Relaxed structures from a DFT study of interstitial H in amorphous In-Ga-Zn oxide (In:Ga:Zn = 5:1:6)

They can include metastable forms and reference structures, such as a clean host or a free molecule. Learned potentials proposed many of the starting structures, and made any amorphous part.

A periodic cell (Ga6HIn30O90Zn36, charge +1), relaxed in r2SCAN:
163
Lattice="12.6607 0 0 0 12.6607 0 0 0 12.6607" pbc="T T T"
O 7.735 0.292 0.15
O 10.069 3.843 0.138
Zn 0.454 7.114 0.063
Zn 2.43 2.265 0.244
O 5.645 7.069 0.219
O 2.195 11.933 0.262
O 11.248 7.974 0.499
O 2.806 4.211 0.636
In 3.786 6.062 0.589
Zn 5.52 2.303 0.658
O 6.944 3.572 0.654
In 2.615 9.845 0.652
O 6.899 9.508 0.834
In 6.224 11.505 0.815
In 6.881 5.615 0.999
In 11.712 0.125 1.379
O 3.291 7.882 1.453
O 11.901 2.301 1.637
O 8.6 6.852 1.551
Zn 5.188 8.56 1.647
O 4.468 10.454 1.593
O 11.736 10.55 1.606
Zn 9.698 10.665 1.659
Ga 10.299 3.244 1.881
Zn 8.184 0.855 1.973
O 0.628 6.681 1.978
O 2.368 1.831 2.127
O 4.902 5.218 2.245
Zn 2.415 12.521 2.179
Zn 7.763 8.473 2.3
O 9.892 12.548 2.352
Zn 11.659 7.832 2.459
O 5.343 2.491 2.563
O 8.805 2.542 2.626
Zn 0.109 4.992 2.618
O 2.038 10.014 2.641
O 6.515 12.571 2.661
In 3.437 3.643 2.791
O 0.481 12.559 2.865
O 10.877 4.656 2.951
Zn 7.112 3.303 3.142
O 6.078 7.691 3.198
In 2.118 7.823 3.214
O 8.621 9.975 3.151
O 7.529 5.292 3.348
Zn 9.461 5.978 3.292
H 6.94 6.081 3.296
In 0.549 1.993 3.42
In 0.208 10.488 3.449
O 1.394 3.947 3.599
Zn 4.042 10.426 3.574
Zn 4.802 6.327 3.892
O 3.498 12.313 3.857
In 5.097 1.019 4.032
O 2.919 5.983 4.032
O 10.422 7.524 3.973
O 0.233 8.382 4.004
Zn 7.369 11.329 3.985
In 10.351 0.133 4.465
O 11.301 1.998 4.498
O 11.073 10.768 4.548
O 3.652 8.69 4.553
O 5.781 10.524 4.727
O 8.355 0.122 4.836
O 3.907 2.756 4.828
O 6.933 2.716 5.036
Zn 10.745 3.813 4.968
Zn 5.89 8.612 4.991
In 9.513 9.237 5.018
Ga 1.693 5.238 5.187
O 1.079 1.195 5.291
O 12.453 5.057 5.419
O 9.394 5.183 5.445
Zn 7.757 6.126 5.426
O 7.782 8.037 5.416
Zn 2.319 12.335 5.431
O 1.257 10.653 5.476
In 11.963 7.104 5.586
Zn 5.391 3.697 5.682
O 5.779 5.66 5.67
Ga 7.557 1.278 5.996
O 5.815 0.478 6.064
Zn 2.365 2.322 6.189
O 1.413 7.066 6.219
In 2.476 9.025 6.248
Zn 12.149 1.452 6.527
In 12.083 10.715 6.487
Zn 5.423 11.241 6.499
O 2.149 4.197 6.643
O 11.169 8.794 6.558
O 8.626 10.444 6.57
O 10.995 12.514 6.605
O 10.865 3.137 7.013
O 5.496 8.259 7.038
O 3.07 0.68 7.051
O 3.621 10.655 7.114
Zn 9.688 4.992 7.34
Ga 5.356 6.466 7.299
Zn 7.454 9.055 7.323
O 8.377 1.163 7.648
Zn 4.844 1.334 7.552
O 5.298 3.287 7.642
In 0.006 4.16 7.598
O 11.275 6.044 7.76
O 0.705 2.196 7.912
In 9.246 11.885 7.921
Zn 3.418 4.179 8.162
O 3.798 6.073 8.182
Zn 1.804 6.737 8.17
O 8.607 7.733 8.162
O 6.183 10.604 8.239
O 0.497 11.046 8.315
O 2.515 8.52 8.356
In 10.663 8.094 8.535
In 2.541 11.93 8.514
O 8.523 4.065 8.57
In 9.919 2.36 8.785
Ga 6.7 3.887 8.755
O 6.323 5.751 8.795
In 4.486 9.365 8.761
O 1.127 5.193 9.102
O 10.39 10.158 9.112
O 4.854 0.622 9.343
O 10.663 0.228 9.355
O 12.59 7.87 9.447
Ga 11.741 11.417 9.486
Zn 1.512 2.071 9.614
O 3.144 3.269 9.816
O 11.42 3.668 9.786
In 7.907 6.771 9.823
In 6.284 11.928 9.865
In 11.909 5.801 9.988
Zn 4.597 6.515 10.003
In 1.325 9.291 10.042
O 8.292 11.682 9.956
O 5.585 8.161 10.1
O 3.117 10.509 10.055
O 2.034 0.328 10.253
O 10.121 6.768 10.332
O 6.442 3.142 10.393
Zn 4.699 2.268 10.469
Zn 9.084 9.973 10.663
O 9.367 2.064 10.82
O 12.602 10.786 10.98
In 1.951 4.56 11.136
O 3.262 6.151 11.237
O 8.235 8.387 11.223
Zn 3.601 12.297 11.442
In 9.423 0.089 11.472
O 1.033 2.618 11.542
In 8.184 3.523 11.644
O 5.329 11.374 11.6
Zn 0.763 12.481 11.629
In 11.591 2.845 11.741
O 7.959 5.633 11.65
O 0.158 5.449 11.843
Zn 6.372 8.618 11.817
O 11.608 0.633 12.032
O 1.278 8.778 12.13
O 4.185 1.541 12.232
In 9.552 7.051 12.341
O 9.874 10.792 12.299
Zn 11.753 9.794 12.463

A periodic cell (Ga6HIn30O90Zn36, charge +1), relaxed in HSE06:
163
Lattice="12.6607 0 0 0 12.6607 0 0 0 12.6607" pbc="T T T"
O 10.075 3.722 0.137
Zn 0.479 7.135 0.054
O 7.778 0.219 0.159
O 5.673 7.007 0.246
Zn 2.416 2.283 0.27
O 2.205 11.923 0.255
O 11.262 7.993 0.473
O 6.939 3.582 0.633
In 3.809 6.025 0.623
In 2.637 9.84 0.647
Zn 5.494 2.341 0.695
O 2.777 4.212 0.687
O 6.889 9.474 0.81
In 6.235 11.47 0.804
In 6.948 5.601 0.995
In 11.705 0.13 1.4
O 8.63 6.868 1.536
O 3.302 7.857 1.452
Zn 5.192 8.528 1.646
O 4.477 10.427 1.59
O 11.727 10.569 1.602
O 11.913 2.272 1.688
Zn 9.693 10.687 1.659
Ga 10.309 3.209 1.895
Zn 8.178 0.842 1.965
O 0.62 6.681 1.972
O 2.377 1.821 2.153
Zn 2.401 12.507 2.177
O 4.871 5.179 2.289
Zn 7.754 8.468 2.301
Zn 11.664 7.835 2.43
O 9.897 12.553 2.375
O 5.375 2.479 2.603
O 8.795 2.533 2.618
Zn 0.13 4.978 2.601
O 2.024 10.012 2.612
O 6.5 12.553 2.641
In 3.429 3.626 2.816
O 10.884 4.64 2.934
O 0.48 12.553 2.867
O 8.617 9.973 3.148
Zn 7.132 3.303 3.209
O 6.073 7.68 3.217
In 2.12 7.833 3.195
O 7.527 5.31 3.297
Zn 9.48 5.971 3.305
H 6.931 6.094 3.287
In 0.555 1.978 3.441
In 0.207 10.494 3.439
O 1.392 3.935 3.619
Zn 4.05 10.419 3.569
Zn 4.779 6.315 3.904
O 3.492 12.299 3.862
In 5.071 0.995 4.02
O 10.433 7.54 3.956
O 0.239 8.398 3.968
Zn 7.366 11.337 3.975
O 2.883 6.017 4.051
In 10.339 0.131 4.482
O 11.305 1.982 4.53
O 11.072 10.772 4.545
O 3.632 8.701 4.55
O 5.786 10.531 4.733
O 8.348 0.131 4.843
O 3.926 2.752 4.831
Zn 10.751 3.816 4.961
Zn 5.905 8.623 4.998
In 9.517 9.245 5.012
O 7.008 2.798 5.115
Ga 1.679 5.255 5.197
O 1.088 1.186 5.297
O 12.44 5.094 5.41
O 9.381 5.193 5.416
Zn 7.737 6.131 5.42
O 7.804 8.045 5.41
In 11.986 7.143 5.524
O 1.237 10.646 5.47
Zn 2.324 12.322 5.451
Zn 5.401 3.696 5.71
O 5.77 5.678 5.687
O 5.807 0.52 6.042
Ga 7.559 1.297 5.999
Zn 2.374 2.327 6.166
O 1.387 7.093 6.219
In 2.469 9.036 6.237
Zn 12.147 1.446 6.532
O 11.185 8.785 6.541
In 12.075 10.712 6.476
Zn 5.417 11.266 6.493
O 2.128 4.195 6.633
O 8.655 10.432 6.595
O 10.992 12.502 6.605
O 10.843 3.163 7.025
O 5.526 8.273 7.044
O 3.06 0.7 7.079
O 3.596 10.688 7.078
Zn 9.699 4.99 7.305
Ga 5.346 6.488 7.318
Zn 7.489 9.022 7.328
O 8.396 1.165 7.641
Zn 4.839 1.354 7.567
In 0 4.17 7.579
O 5.281 3.317 7.664
O 11.285 6.008 7.802
O 0.662 2.216 7.921
In 9.247 11.891 7.925
Zn 3.359 4.235 8.187
O 3.787 6.108 8.189
Zn 1.698 6.803 8.194
O 8.659 7.693 8.156
O 6.158 10.633 8.234
O 2.524 8.552 8.327
O 0.478 11.056 8.296
In 10.715 8.073 8.514
In 2.507 11.934 8.503
O 8.507 4.121 8.58
In 4.47 9.402 8.734
In 9.885 2.386 8.781
Ga 6.678 3.929 8.765
O 6.33 5.797 8.813
O 1.126 5.172 9.093
O 10.403 10.108 9.117
O 10.65 0.187 9.367
O 4.904 0.665 9.358
O 0.01 7.842 9.382
Ga 11.73 11.381 9.48
Zn 1.511 2.085 9.609
O 3.126 3.28 9.824
O 11.376 3.649 9.819
In 8.032 6.659 9.791
O 8.275 11.653 9.938
In 6.272 11.923 9.868
In 11.914 5.76 9.989
Zn 4.559 6.554 10.007
In 1.351 9.296 10.04
O 3.103 10.543 10.014
O 5.445 8.233 10.141
O 2.018 0.338 10.24
O 10.189 6.809 10.348
O 6.44 3.194 10.402
Zn 4.704 2.304 10.473
Zn 9.059 9.94 10.631
O 9.306 2.018 10.778
O 12.608 10.76 10.967
In 1.946 4.556 11.155
O 8.214 8.333 11.163
O 3.301 6.081 11.283
In 9.418 0.054 11.443
Zn 3.598 12.354 11.442
O 1.018 2.628 11.556
In 8.189 3.491 11.647
O 5.321 11.439 11.61
Zn 0.768 12.451 11.62
In 11.587 2.789 11.724
O 8.054 5.603 11.65
O 0.177 5.475 11.826
Zn 6.368 8.547 11.797
O 11.603 0.608 12.052
O 1.361 8.764 12.097
O 4.175 1.592 12.24
In 9.557 7.101 12.332
O 9.857 10.761 12.274
Zn 11.71 9.823 12.454

A periodic cell (Ga6HIn30O90Zn36, charge +1), relaxed in r2SCAN:
163
Lattice="12.6607 0 0 0 12.6607 0 0 0 12.6607" pbc="T T T"
Zn 0.463 7.072 0.025
O 7.724 0.274 0.144
O 10.08 3.832 0.142
Zn 2.49 2.255 0.23
O 5.681 6.988 0.249
O 2.206 11.955 0.242
O 11.262 7.945 0.452
O 6.952 3.627 0.631
O 2.803 4.211 0.562
In 3.794 6.054 0.571
In 2.601 9.863 0.639
Zn 5.591 2.317 0.701
O 6.881 9.5 0.826
In 6.218 11.497 0.791
In 6.869 5.612 1.307
In 11.723 0.096 1.372
O 3.286 7.897 1.406
O 8.64 6.908 1.542
O 11.928 2.283 1.618
Zn 5.157 8.589 1.607
O 4.448 10.494 1.572
O 11.763 10.506 1.624
Zn 9.731 10.624 1.695
Ga 10.319 3.227 1.879
O 0.657 6.671 1.945
Zn 8.189 0.812 1.966
O 2.406 1.823 2.119
O 4.825 5.173 2.238
Zn 2.422 12.509 2.169
Zn 7.726 8.455 2.319
Zn 11.675 7.809 2.422
O 9.912 12.51 2.354
O 5.442 2.488 2.616
O 8.871 2.454 2.632
Zn 0.155 4.98 2.591
O 2.044 10.019 2.629
O 6.523 12.53 2.655
In 3.473 3.596 2.805
O 10.928 4.638 2.934
O 0.493 12.551 2.859
Zn 9.452 5.941 3.21
In 2.15 7.82 3.196
O 6.008 7.768 3.156
O 8.616 9.956 3.156
Zn 7.26 3.287 3.282
O 7.587 5.203 3.282
In 0.568 1.991 3.409
In 0.223 10.47 3.461
O 1.439 3.946 3.59
Zn 4.036 10.434 3.558
Zn 4.905 6.262 3.85
O 10.439 7.494 3.94
O 3.494 12.307 3.857
In 5.11 0.982 4.011
O 0.251 8.354 3.985
Zn 7.384 11.316 3.998
O 2.953 6.034 4.069
In 10.352 0.129 4.458
O 11.322 1.991 4.495
O 11.075 10.748 4.544
O 3.633 8.739 4.557
O 8.354 0.138 4.825
O 3.931 2.72 4.828
O 5.788 10.535 4.751
Zn 10.739 3.812 4.928
Zn 5.795 8.601 4.925
In 9.518 9.187 4.986
Zn 7.68 6.049 5.116
O 7.049 2.789 5.176
Ga 1.74 5.248 5.189
O 1.101 1.197 5.283
O 12.498 5.038 5.432
O 9.414 5.196 5.417
O 7.765 7.992 5.413
Zn 2.318 12.325 5.429
In 11.956 7.076 5.537
O 1.26 10.639 5.483
O 5.72 5.647 5.608
Zn 5.405 3.679 5.675
O 5.815 0.505 6.05
Ga 7.577 1.267 6.03
Zn 2.396 2.311 6.188
O 1.389 7.082 6.265
In 2.481 8.997 6.271
Zn 12.163 1.447 6.507
O 8.652 10.449 6.523
In 12.081 10.701 6.472
Zn 5.355 11.293 6.483
O 2.198 4.196 6.639
O 11.172 8.765 6.554
O 11.005 12.504 6.601
O 10.901 3.108 7.015
O 5.441 8.279 6.996
O 3.096 0.661 7.053
Zn 7.295 9.155 7.064
O 3.601 10.645 7.125
Ga 5.393 6.469 7.25
Zn 9.675 4.893 7.273
In 0.046 4.138 7.546
Zn 4.857 1.354 7.564
O 5.303 3.301 7.639
O 8.379 1.102 7.682
O 11.221 6.036 7.752
O 0.744 2.178 7.897
In 9.264 11.854 7.921
Zn 3.448 4.187 8.173
O 3.894 6.057 8.234
Zn 1.678 6.775 8.229
O 6.175 10.645 8.217
O 0.498 11.005 8.309
O 8.519 8.17 8.352
O 2.586 8.475 8.399
O 6.644 5.783 8.453
In 10.814 8.073 8.536
In 2.524 11.918 8.506
O 8.596 3.96 8.55
Ga 6.764 3.906 8.675
In 9.953 2.306 8.807
In 4.525 9.385 8.76
H 8.553 8.964 8.908
O 1.096 5.153 9.093
O 10.422 10.1 9.157
O 10.674 0.197 9.355
O 4.924 0.69 9.366
O 0.061 7.794 9.42
Ga 11.757 11.397 9.493
Zn 1.543 2.084 9.607
O 3.156 3.301 9.843
O 11.428 3.593 9.82
In 7.818 6.785 9.851
In 6.327 11.967 9.859
In 11.841 5.699 9.974
Zn 4.343 6.685 10.02
O 8.325 11.634 9.97
O 5.636 8.078 10.083
In 1.37 9.29 10.062
O 3.146 10.504 10.055
O 2.068 0.331 10.236
O 10.118 6.835 10.233
O 6.431 3.304 10.358
Zn 4.754 2.34 10.491
O 9.306 2.051 10.822
Zn 9.152 10.002 10.798
O 12.639 10.796 10.978
In 1.926 4.55 11.153
O 8.244 8.41 11.215
O 3.064 6.291 11.28
Zn 3.639 12.337 11.433
In 9.424 0.107 11.492
O 1.057 2.572 11.548
In 8.178 3.575 11.638
O 8.031 5.667 11.61
O 5.342 11.376 11.565
Zn 0.779 12.52 11.614
In 11.63 2.841 11.797
O 0.092 5.396 11.835
Zn 6.39 8.534 11.856
O 11.612 0.629 12.03
O 1.228 8.797 12.148
O 4.256 1.557 12.244
In 9.549 7.035 12.317
O 9.933 10.833 12.353
Zn 11.843 9.768 12.481

A periodic cell (Ga6HIn30O90Zn36, charge +1), relaxed in HSE06:
163
Lattice="12.6607 0 0 0 12.6607 0 0 0 12.6607" pbc="T T T"
Zn 0.469 7.117 0.023
O 7.788 0.222 0.154
O 10.082 3.632 0.16
O 2.211 11.94 0.244
Zn 2.463 2.293 0.285
O 5.744 6.955 0.266
O 11.254 7.97 0.421
In 3.849 6.029 0.568
In 2.639 9.849 0.627
Zn 5.53 2.356 0.747
O 6.933 3.627 0.671
O 2.77 4.236 0.668
O 6.918 9.467 0.74
In 6.252 11.456 0.771
In 6.891 5.605 1.345
In 11.728 0.099 1.388
O 3.307 7.863 1.391
O 8.655 6.92 1.524
Zn 5.198 8.55 1.564
O 4.483 10.445 1.559
O 11.755 10.529 1.609
O 11.966 2.252 1.682
Zn 9.724 10.656 1.68
Ga 10.343 3.163 1.917
O 0.633 6.687 1.938
Zn 8.191 0.806 1.964
O 2.422 1.82 2.165
Zn 2.415 12.498 2.173
O 4.847 5.176 2.267
Zn 7.729 8.472 2.289
Zn 11.669 7.825 2.398
O 9.929 12.524 2.376
Zn 0.186 4.965 2.536
O 2.037 10.01 2.595
O 6.51 12.526 2.626
O 8.875 2.435 2.667
O 5.447 2.495 2.658
In 3.456 3.632 2.832
O 10.945 4.628 2.894
O 0.497 12.541 2.862
Zn 9.486 5.945 3.199
In 2.153 7.822 3.164
O 6.026 7.794 3.18
O 8.614 9.966 3.151
Zn 7.277 3.293 3.316
O 7.616 5.214 3.28
In 0.585 1.971 3.437
In 0.223 10.475 3.445
Zn 4.066 10.412 3.542
O 1.414 3.941 3.61
Zn 4.883 6.31 3.858
O 10.444 7.524 3.93
O 3.501 12.287 3.861
In 5.083 0.975 3.998
O 2.933 6.024 4.039
O 0.262 8.374 3.953
Zn 7.375 11.336 3.978
In 10.341 0.137 4.473
O 11.332 1.989 4.548
O 3.619 8.726 4.54
O 11.072 10.761 4.54
O 5.794 10.546 4.744
O 3.941 2.741 4.826
O 8.351 0.135 4.853
Zn 10.762 3.838 4.883
Zn 5.88 8.629 4.965
In 9.51 9.214 4.993
Zn 7.68 6.082 5.095
O 7.087 2.844 5.22
Ga 1.714 5.276 5.183
O 1.107 1.175 5.292
O 12.461 5.071 5.434
O 9.414 5.203 5.364
In 11.976 7.125 5.491
O 7.806 8.009 5.465
O 1.226 10.643 5.465
Zn 2.337 12.305 5.453
O 5.739 5.674 5.645
Zn 5.417 3.695 5.681
O 5.81 0.539 6.031
Ga 7.575 1.294 6.026
Zn 2.406 2.325 6.13
O 1.384 7.079 6.208
In 2.46 9.032 6.22
Zn 12.159 1.44 6.516
O 11.18 8.768 6.544
In 12.059 10.712 6.463
Zn 5.372 11.301 6.476
O 2.151 4.189 6.609
O 8.68 10.436 6.586
O 10.988 12.508 6.6
O 5.484 8.295 7.013
O 3.063 0.711 7.082
O 10.829 3.169 7.067
O 3.572 10.707 7.063
Zn 9.724 4.912 7.197
Zn 7.373 9.125 7.213
Ga 5.35 6.5 7.264
In 0.027 4.174 7.511
Zn 4.841 1.358 7.564
O 5.271 3.321 7.642
O 8.407 1.176 7.671
O 11.22 6.05 7.788
O 0.641 2.219 7.916
In 9.253 11.895 7.931
Zn 3.373 4.235 8.167
O 3.798 6.111 8.158
Zn 1.738 6.792 8.183
O 6.144 10.658 8.209
O 2.518 8.562 8.306
O 0.47 11.065 8.278
O 8.531 7.971 8.421
In 10.825 8.1 8.535
In 2.487 11.941 8.493
O 8.501 4.269 8.615
Ga 6.637 3.931 8.742
In 4.455 9.421 8.727
In 9.933 2.367 8.825
O 6.34 5.821 8.762
O 1.118 5.153 9.052
O 10.43 10.103 9.14
H 8.362 8.428 9.274
O 10.662 0.201 9.371
O 4.947 0.703 9.358
O 0.067 7.815 9.411
Ga 11.744 11.397 9.48
Zn 1.528 2.1 9.586
In 8.23 6.233 9.685
O 3.14 3.286 9.809
O 11.363 3.628 9.883
O 8.295 11.648 9.942
In 6.293 11.94 9.858
In 11.934 5.716 9.97
Zn 4.595 6.558 9.969
In 1.373 9.302 10.043
O 3.093 10.56 10.004
O 2.037 0.359 10.227
O 5.354 8.279 10.174
O 10.226 6.812 10.273
O 6.43 3.266 10.401
Zn 4.726 2.325 10.492
O 9.179 2.01 10.732
Zn 9.107 9.997 10.732
O 8.252 8.333 11.029
O 12.632 10.783 10.959
In 1.982 4.547 11.156
O 3.312 6.091 11.237
Zn 3.611 12.39 11.441
In 9.428 0.094 11.451
O 1.068 2.613 11.561
O 8.163 5.572 11.629
O 5.323 11.487 11.59
Zn 0.783 12.481 11.608
In 8.171 3.483 11.723
Zn 6.435 8.436 11.748
In 11.669 2.821 11.796
O 0.187 5.435 11.814
O 11.612 0.629 12.05
O 1.315 8.787 12.105
O 4.217 1.619 12.263
In 9.506 7.122 12.293
O 9.913 10.808 12.308
Zn 11.781 9.801 12.455

A periodic cell (Ga6HIn30O90Zn36, charge -1), relaxed in r2SCAN:
163
Lattice="12.6607 0 0 0 12.6607 0 0 0 12.6607" pbc="T T T"
O 7.741 0.247 0.088
O 10.068 3.818 0.127
Zn 0.455 7.088 0.127
Zn 2.431 2.262 0.282
O 5.723 6.989 0.335
O 2.17 11.933 0.262
O 11.249 7.951 0.511
O 6.901 3.7 0.59
O 2.856 4.193 0.632
In 3.836 6.051 0.591
In 2.6 9.84 0.634
Zn 5.527 2.409 0.725
O 6.862 9.508 0.842
In 6.202 11.499 0.791
In 11.677 0.112 1.369
In 6.84 5.612 1.432
O 3.284 7.881 1.436
O 11.902 2.255 1.606
O 8.621 6.876 1.569
O 4.431 10.489 1.587
Zn 9.664 10.648 1.618
O 11.716 10.553 1.578
Zn 5.157 8.592 1.658
Zn 8.164 0.832 1.887
Ga 10.315 3.218 1.871
O 0.634 6.648 2.032
O 2.412 1.791 2.152
Zn 2.383 12.477 2.192
O 4.82 5.212 2.32
Zn 7.723 8.451 2.314
O 9.856 12.513 2.341
Zn 11.645 7.808 2.455
O 5.435 2.524 2.647
O 8.817 2.464 2.567
O 2.01 10.027 2.611
O 6.503 12.565 2.63
In 3.438 3.636 2.835
O 10.835 4.628 2.918
Zn 0.064 5.052 2.921
O 0.453 12.557 2.859
O 8.592 9.977 3.133
In 2.119 7.813 3.215
O 6.015 7.809 3.229
Zn 7.263 3.278 3.336
Zn 9.44 5.936 3.288
In 0.544 1.983 3.42
O 7.566 5.196 3.364
In 0.179 10.483 3.432
O 1.463 3.882 3.633
Zn 4.02 10.423 3.575
Zn 4.871 6.341 3.923
O 10.392 7.54 3.948
O 3.465 12.301 3.881
In 5.058 0.994 4.006
O 0.221 8.397 3.988
Zn 7.356 11.336 3.957
O 2.939 6.016 4.109
In 10.323 0.154 4.448
O 11.268 2.013 4.419
O 3.603 8.729 4.55
O 11.037 10.779 4.527
O 5.76 10.571 4.726
O 8.332 0.099 4.877
O 3.924 2.749 4.86
Zn 10.678 3.782 5.038
O 12.47 5.2 5.049
Zn 5.892 8.664 5.037
In 9.497 9.227 4.978
O 7.067 2.818 5.22
Zn 7.679 6.058 5.178
O 1.057 1.162 5.316
Ga 1.699 5.301 5.254
O 9.424 5.207 5.43
O 7.769 8 5.446
O 1.209 10.647 5.443
Zn 2.337 12.292 5.505
In 11.951 7.124 5.552
Zn 5.409 3.691 5.71
O 5.728 5.662 5.673
O 5.773 0.548 6.038
Ga 7.542 1.266 6.042
Zn 2.364 2.331 6.141
O 1.391 7.083 6.261
In 2.455 9.031 6.259
O 11.197 8.803 6.542
In 12.063 10.734 6.462
Zn 5.359 11.296 6.476
Zn 12.173 1.4 6.583
O 8.643 10.335 6.605
O 10.954 12.504 6.598
O 2.013 4.171 6.683
O 10.95 3.002 6.974
O 5.456 8.295 7.028
O 3.504 10.746 7.007
O 3.069 0.743 7.087
Zn 9.575 5.347 7.348
Ga 5.308 6.499 7.28
Zn 7.662 8.775 7.34
Zn 4.84 1.39 7.587
O 8.346 1.098 7.689
O 5.251 3.354 7.669
O 11.475 5.92 7.712
In 12.634 4.051 7.782
O 8.976 7.162 7.9
In 9.214 11.826 7.924
O 0.707 2.103 8.023
Zn 3.338 4.2 8.194
O 3.756 6.075 8.166
Zn 1.71 6.791 8.226
O 5.972 10.852 8.249
O 0.479 11.067 8.296
O 8.502 4.054 8.398
O 2.589 8.545 8.352
In 10.805 8.085 8.511
In 2.521 11.962 8.517
In 9.839 2.41 8.72
Ga 6.699 3.985 8.726
O 6.32 5.851 8.773
In 4.527 9.42 8.765
H 7.531 8.867 8.965
O 10.39 10.103 9.11
O 1.177 5.165 9.189
O 0.109 7.834 9.32
O 10.632 0.178 9.363
O 4.85 0.76 9.399
Ga 11.727 11.384 9.481
Zn 1.576 2.073 9.688
In 7.954 6.942 9.716
O 11.397 3.699 9.773
O 3.155 3.298 9.873
O 8.26 11.665 9.941
In 6.265 12.046 9.894
In 11.94 5.821 10.021
Zn 4.539 6.529 9.971
O 3.113 10.554 10.039
In 1.391 9.299 10.053
O 5.382 8.213 10.244
O 2.032 0.317 10.295
O 6.468 3.223 10.359
O 10.301 7.019 10.354
Zn 4.743 2.37 10.536
Zn 9.015 9.955 10.639
O 9.341 2.097 10.775
O 12.599 10.745 10.967
In 1.956 4.566 11.203
O 3.255 6.166 11.269
O 8.229 8.379 11.298
In 9.432 0.097 11.402
O 8.132 5.675 11.412
Zn 3.59 12.372 11.467
O 1.023 2.617 11.584
In 8.181 3.617 11.626
O 5.291 11.453 11.602
Zn 0.735 12.45 11.634
In 11.576 2.831 11.725
O 0.143 5.443 11.877
Zn 6.36 8.51 11.868
O 11.59 0.616 12.008
O 1.278 8.746 12.123
O 4.216 1.597 12.284
In 9.533 7.014 12.342
O 9.864 10.781 12.261
Zn 11.707 9.761 12.444

A periodic cell (Ga6HIn30O90Zn36, charge -1), relaxed in HSE06:
163
Lattice="12.6607 0 0 0 12.6607 0 0 0 12.6607" pbc="T T T"
O 7.77 0.198 0.093
O 10.085 3.716 0.115
Zn 0.473 7.118 0.114
Zn 2.418 2.296 0.316
O 2.187 11.93 0.264
O 5.735 6.958 0.356
O 11.25 7.969 0.483
O 6.913 3.722 0.585
In 3.844 6.032 0.616
In 2.624 9.842 0.634
O 2.817 4.213 0.7
Zn 5.522 2.447 0.758
O 6.862 9.488 0.825
In 6.213 11.471 0.79
In 11.673 0.121 1.383
O 3.288 7.86 1.439
In 6.843 5.606 1.464
O 8.626 6.87 1.548
O 4.444 10.46 1.586
O 11.707 10.57 1.574
Zn 9.663 10.669 1.626
O 11.917 2.229 1.662
Zn 5.161 8.566 1.662
Zn 8.164 0.818 1.886
Ga 10.329 3.189 1.874
O 0.62 6.651 2.018
O 2.416 1.79 2.178
Zn 2.376 12.474 2.201
O 4.82 5.195 2.34
Zn 7.723 8.443 2.306
Zn 11.637 7.81 2.425
O 9.865 12.52 2.359
O 8.818 2.455 2.558
O 1.995 10.029 2.584
O 6.49 12.556 2.613
O 5.448 2.522 2.672
In 3.418 3.639 2.859
O 10.841 4.612 2.9
Zn 0.077 5.038 2.899
O 0.451 12.549 2.857
O 8.583 9.973 3.133
In 2.108 7.812 3.191
O 6.018 7.801 3.243
Zn 9.461 5.924 3.295
Zn 7.289 3.274 3.362
O 7.583 5.199 3.368
In 0.175 10.491 3.423
In 0.551 1.955 3.452
Zn 4.022 10.421 3.569
O 1.445 3.859 3.661
Zn 4.84 6.346 3.931
O 10.386 7.561 3.93
O 0.218 8.408 3.94
Zn 7.343 11.343 3.949
O 3.473 12.301 3.887
In 5.043 0.998 4.004
O 2.903 6.013 4.101
In 10.315 0.149 4.463
O 11.284 1.988 4.469
O 3.573 8.725 4.519
O 11.027 10.781 4.522
O 5.759 10.571 4.731
O 8.328 0.099 4.877
O 3.93 2.76 4.858
Zn 10.703 3.794 5.042
O 12.454 5.241 5.024
Zn 5.911 8.672 5.044
In 9.495 9.237 4.972
O 7.082 2.827 5.242
Zn 7.671 6.063 5.178
O 1.079 1.127 5.336
Ga 1.674 5.301 5.258
O 9.424 5.212 5.417
O 1.166 10.618 5.418
In 11.977 7.172 5.486
O 7.781 8.01 5.462
Zn 2.363 12.252 5.542
Zn 5.42 3.693 5.723
O 5.718 5.676 5.679
O 5.763 0.567 6.034
Ga 7.537 1.263 6.039
Zn 2.375 2.328 6.122
O 1.382 7.095 6.24
In 2.454 9.043 6.226
O 11.215 8.795 6.529
In 12.053 10.732 6.453
Zn 5.316 11.314 6.464
Zn 12.169 1.401 6.586
O 8.679 10.337 6.627
O 10.954 12.492 6.603
O 1.981 4.163 6.683
O 3.414 10.845 6.884
O 10.941 3.022 6.992
O 5.374 8.305 6.996
O 3.067 0.807 7.171
Zn 9.617 5.351 7.326
Ga 5.287 6.516 7.278
Zn 7.713 8.771 7.347
Zn 4.852 1.408 7.621
O 8.369 1.102 7.67
O 5.253 3.383 7.678
In 12.63 4.032 7.823
O 11.498 5.893 7.765
O 9.037 7.174 7.897
In 9.229 11.841 7.929
O 0.652 2.091 8.066
Zn 3.306 4.218 8.204
O 3.753 6.083 8.181
Zn 1.696 6.805 8.207
O 2.589 8.576 8.295
O 5.874 10.861 8.252
O 0.462 11.076 8.284
O 8.486 4.091 8.383
In 10.862 8.072 8.498
In 2.494 11.961 8.506
In 9.799 2.45 8.707
Ga 6.689 4.026 8.728
O 6.325 5.895 8.768
In 4.515 9.387 8.767
H 7.387 8.752 8.947
O 10.399 10.063 9.112
O 1.183 5.162 9.195
O 0.149 7.836 9.312
O 10.62 0.129 9.39
O 4.949 0.816 9.435
Ga 11.722 11.346 9.482
Zn 1.604 2.063 9.687
In 8.031 6.894 9.688
O 11.373 3.7 9.792
O 3.15 3.3 9.876
O 8.234 11.639 9.917
In 6.242 12.006 9.904
In 11.945 5.814 10.026
Zn 4.566 6.508 9.984
In 1.416 9.299 10.045
O 3.107 10.558 9.971
O 2.047 0.31 10.299
O 5.266 8.243 10.306
O 6.465 3.316 10.377
O 10.345 7.051 10.359
Zn 4.765 2.417 10.547
Zn 9.019 9.944 10.622
O 9.29 2.074 10.732
O 12.611 10.723 10.964
In 1.95 4.563 11.206
O 8.219 8.356 11.25
O 3.323 6.071 11.295
In 9.418 0.083 11.373
O 8.223 5.655 11.375
Zn 3.602 12.457 11.501
O 1.02 2.63 11.592
In 8.192 3.612 11.631
O 5.274 11.491 11.626
Zn 0.749 12.423 11.632
In 11.581 2.786 11.692
O 0.169 5.476 11.86
Zn 6.364 8.461 11.858
O 11.595 0.605 12.024
O 1.372 8.733 12.091
O 9.851 10.78 12.245
O 4.211 1.659 12.298
In 9.532 7.043 12.327
Zn 11.664 9.79 12.435
